Relaxed structures: P63/mmc RhTe(10-10) on R3m BaTiO3(11-20)

1 cell of RhTe(10-10) on 1 of BaTiO3(11-20), with [1-210] along [1-10-1]; the film is strained by −0.1% and −0.5% in the plane and +0.5% along its normal. The learned potential PET-MAD placed the film on the substrate, for up to three pairs of terminations. DFT then relaxed up to 6 Å on each side of the interface, with the rest of the substrate held and the rest of the film rigid, and the same atoms of each slab alone.

The interface (7 Ba, 21 O, 8 Rh, 8 Te and 7 Ti atoms), relaxed in r2SCAN+rVV10:
51
Lattice="4.0016 0 0 0.0153 5.6645 0 0 0 48" pbc="T T F"
O 1.975 4.232 7.216
Ba 3.998 5.642 8.248
O 3.96 2.667 8.391
Ti 2.004 3.031 8.471
O 1.957 1.244 9.732
O 1.97 4.158 9.882
Ti 2.058 0.079 11.189
Ba 4.006 2.823 11.246
O 3.941 5.612 11.193
O 1.961 1.338 12.611
O 1.969 4.17 12.646
O 3.941 2.771 14.042
Ti 2.047 2.886 14.042
Ba 4.014 5.661 14.042
O 1.969 4.17 15.437
O 1.961 1.338 15.473
Ti 2.039 0.054 16.868
Ba 4.007 2.829 16.868
O 3.949 5.604 16.868
O 1.961 1.338 18.264
O 1.969 4.17 18.299
O 3.941 2.771 19.695
Ti 2.047 2.886 19.695
Ba 4.014 5.661 19.695
O 1.969 4.163 21.073
O 1.962 1.344 21.154
Ti 2.05 0.068 22.541
Ba 4.002 2.81 22.504
O 3.945 5.598 22.543
O 1.972 4.144 23.863
O 1.96 1.243 23.997
O 3.962 2.687 25.328
Ti 2.002 3.013 25.284
Ba 3.996 5.636 25.445
O 1.977 4.239 26.539
Te 1.959 1.656 28.221
Rh 3.954 0.289 29.4
Rh 3.967 3.077 29.378
Te 1.967 4.507 30.348
Te 3.961 1.705 31.6
Rh 1.956 0.28 32.705
Rh 1.963 3.11 32.714
Te 3.968 4.53 33.87
Te 1.96 1.698 35.024
Rh 3.955 0.284 36.206
Rh 3.967 3.111 36.206
Te 1.967 4.53 37.299
Te 3.958 1.696 38.561
Rh 1.957 0.232 39.532
Rh 1.96 3.158 39.529
Te 3.965 4.527 40.776

The strained slab of P63/mmc RhTe(10-10) alone (8 Rh and 8 Te atoms), relaxed in r2SCAN+rVV10:
16
Lattice="4.0016 0 0 0.0153 5.6645 0 0 0 25.92" pbc="T T F"
Te 1.959 1.692 6.69
Rh 3.953 0.298 7.895
Rh 3.966 3.087 7.895
Te 1.966 4.525 8.862
Te 3.96 1.692 10.106
Rh 1.955 0.277 11.22
Rh 1.963 3.108 11.221
Te 3.968 4.525 12.382
Te 1.959 1.693 13.536
Rh 3.955 0.279 14.717
Rh 3.966 3.106 14.718
Te 1.967 4.525 15.811
Te 3.957 1.691 17.073
Rh 1.957 0.227 18.043
Rh 1.959 3.153 18.04
Te 3.965 4.522 19.287
